Relaxed structures: Fm-3m Li2O(111) on P-3m1 SrMg2N2(0001)

4 cells of Li2O(111) on 3 of SrMg2N2(0001), with [1-10] along [1-100]; the film is strained by −3.3% and −3.3% in the plane and +1.7% along its normal. The learned potential PET-MAD placed the film on the substrate, for up to three pairs of terminations. DFT then relaxed up to 6 Å on each side of the interface, with the rest of the substrate held and the rest of the film rigid, and the same atoms of each slab alone.

The interface (56 Li, 18 Mg, 18 N, 28 O and 9 Sr atoms), relaxed in r2SCAN+rVV10:
129
Lattice="0 6.24 0 -5.404 -3.12 0 0 0 50.4" pbc="T T F"
Mg -3.603 -2.079 6.769
Mg -1.802 1.041 6.769
Mg -0.001 4.161 6.769
N -1.802 -1.041 7.353
N -3.603 2.079 7.353
N 0 2.079 7.353
Sr -5.395 -3.114 9.123
Sr -3.594 0.006 9.123
Sr -1.792 3.126 9.123
N -5.402 1.04 10.914
N -1.799 1.04 10.914
N -3.601 4.16 10.914
Mg -1.801 -1.04 11.463
Mg -3.603 2.08 11.463
Mg 0 2.08 11.463
Mg -3.603 -2.08 13.117
Mg -1.801 1.04 13.117
Mg 0 4.16 13.117
N -1.801 -1.04 13.678
N -3.603 2.08 13.678
N 0 2.08 13.678
Sr -3.603 0 15.457
Sr 0 0 15.457
Sr -1.801 3.12 15.457
N -3.603 -2.08 17.236
N -1.801 1.04 17.236
N 0 4.16 17.236
Mg -1.801 -1.04 17.797
Mg -3.603 2.08 17.797
Mg 0 2.08 17.797
Mg -3.605 -2.072 19.452
Mg -1.795 1.039 19.452
Mg -0.004 4.154 19.451
N -1.801 -1.04 20.016
N -3.603 2.081 20.008
N 0 2.08 20.018
Sr -3.589 0.04 21.789
Sr -5.378 3.09 21.783
Sr -1.842 3.112 21.783
N -3.618 -2.082 23.544
N -1.8 1.057 23.547
N -5.39 1.029 23.569
Mg -0.001 2.077 23.979
Mg -1.802 5.197 24.073
Mg -3.603 2.094 24.283
Li -4.665 0.534 26.148
Li -4.494 -2.429 26.171
Li -1.717 2.061 26.179
O -3.62 2.13 26.544
Li -1.824 -0.972 26.644
O -3.639 -0.962 27.05
O -0.891 0.581 27.057
O -0.938 3.68 27.056
Li -2.803 0.672 27.567
Li -5.306 2.149 27.575
Li -2.768 3.59 27.574
Li -0.018 2.14 27.711
Li -3.602 -0.98 28.979
Li -0.932 0.562 28.979
Li -0.932 3.718 28.981
Li -3.623 2.139 29.198
O -2.73 0.593 29.68
O -0.02 2.14 29.704
O -2.731 3.687 29.68
O -0.005 5.259 29.68
Li -1.821 -0.98 30.347
Li -4.542 -2.508 30.361
Li -4.542 0.548 30.362
Li -1.785 2.139 30.362
Li -2.723 0.58 31.687
Li -0.021 2.14 31.687
Li -2.723 3.7 31.687
Li -0.021 5.26 31.687
O -4.524 -2.54 32.363
O -1.821 -0.98 32.363
O -4.524 0.58 32.363
O -1.821 2.14 32.363
Li -3.623 -0.98 33.035
Li -0.921 0.58 33.035
Li -3.623 2.14 33.035
Li -0.921 3.7 33.035
Li -4.524 -2.54 34.367
Li -1.822 -0.98 34.367
Li -4.524 0.58 34.367
Li -1.822 2.14 34.367
O -3.623 -0.98 35.043
O -0.921 0.58 35.043
O -3.623 2.14 35.043
O -0.921 3.7 35.043
Li -2.722 0.58 35.716
Li -0.02 2.14 35.716
Li -2.722 3.7 35.716
Li -0.02 5.26 35.716
Li -3.623 -0.98 37.048
Li -0.921 0.58 37.048
Li -3.623 2.14 37.048
Li -0.921 3.7 37.048
O -2.722 0.58 37.724
O -0.02 2.14 37.724
O -2.722 3.7 37.724
O -0.02 5.26 37.724
Li -4.523 -2.54 38.397
Li -1.821 -0.98 38.397
Li -4.523 0.58 38.397
Li -1.821 2.14 38.397
Li -2.722 0.578 39.71
Li -0.02 2.138 39.71
Li -2.722 3.698 39.71
Li -0.02 5.258 39.71
O -4.52 -2.542 40.369
O -1.818 -0.982 40.369
O -4.52 0.578 40.369
O -1.818 2.138 40.369
Li -3.623 -0.983 41.044
Li -0.921 0.577 41.044
Li -3.623 2.137 41.044
Li -0.921 3.697 41.044
Li -4.522 -2.542 42.368
Li -1.82 -0.982 42.368
Li -4.522 0.578 42.368
Li -1.82 2.138 42.368
O -3.621 -0.982 43.041
O -0.919 0.578 43.041
O -3.621 2.138 43.041
O -0.919 3.698 43.041
Li -2.721 0.576 43.695
Li -0.019 2.136 43.695
Li -2.721 3.696 43.695
Li -0.019 5.256 43.695

The strained slab of Fm-3m Li2O(111) alone (56 Li and 28 O atoms), relaxed in r2SCAN+rVV10:
84
Lattice="0 6.24 0 -5.404 -3.12 0 0 0 30.72" pbc="T T F"
Li -4.525 -2.536 6.675
Li -1.823 -0.977 6.676
Li -4.525 0.583 6.675
Li -1.823 2.143 6.675
O -3.624 -0.977 7.328
O -0.922 0.583 7.328
O -3.624 2.143 7.327
O -0.922 3.703 7.328
Li -2.724 0.584 8.005
Li -0.022 2.143 8.006
Li -2.724 3.702 8.005
Li -0.021 5.263 8.004
Li -3.624 -0.977 9.336
Li -0.922 0.582 9.337
Li -3.625 2.143 9.338
Li -0.922 3.704 9.337
O -2.724 0.583 10.009
O -0.022 2.143 10.009
O -2.724 3.703 10.009
O -0.022 5.263 10.01
Li -4.525 -2.537 10.684
Li -1.823 -0.977 10.684
Li -4.525 0.582 10.684
Li -1.823 2.143 10.683
Li -2.724 0.583 12.005
Li -0.022 2.143 12.005
Li -2.724 3.703 12.005
Li -0.022 5.263 12.005
O -4.525 -2.536 12.681
O -1.823 -0.976 12.681
O -4.525 0.584 12.681
O -1.823 2.144 12.681
Li -3.624 -0.977 13.353
Li -0.922 0.583 13.353
Li -3.624 2.143 13.353
Li -0.922 3.703 13.353
Li -4.525 -2.537 14.685
Li -1.823 -0.977 14.685
Li -4.525 0.583 14.685
Li -1.823 2.143 14.685
O -3.624 -0.976 15.361
O -0.922 0.584 15.361
O -3.624 2.144 15.361
O -0.922 3.704 15.361
Li -2.723 0.583 16.034
Li -0.021 2.143 16.034
Li -2.723 3.703 16.034
Li -0.021 5.263 16.034
Li -3.625 -0.977 17.366
Li -0.923 0.583 17.366
Li -3.625 2.143 17.366
Li -0.923 3.703 17.366
O -2.723 0.584 18.042
O -0.021 2.144 18.042
O -2.723 3.704 18.042
O -0.021 5.264 18.042
Li -4.524 -2.537 18.715
Li -1.822 -0.977 18.715
Li -4.524 0.583 18.715
Li -1.822 2.143 18.715
Li -2.724 0.581 20.028
Li -0.022 2.141 20.028
Li -2.724 3.701 20.028
Li -0.022 5.261 20.028
O -4.521 -2.538 20.687
O -1.819 -0.978 20.687
O -4.521 0.582 20.687
O -1.819 2.142 20.687
Li -3.624 -0.98 21.362
Li -0.922 0.58 21.362
Li -3.624 2.14 21.362
Li -0.922 3.7 21.362
Li -4.523 -2.539 22.686
Li -1.821 -0.979 22.686
Li -4.523 0.581 22.686
Li -1.821 2.141 22.686
O -3.623 -0.979 23.36
O -0.92 0.581 23.36
O -3.623 2.141 23.36
O -0.92 3.701 23.36
Li -2.723 0.579 24.013
Li -0.021 2.139 24.013
Li -2.723 3.699 24.013
Li -0.021 5.259 24.013
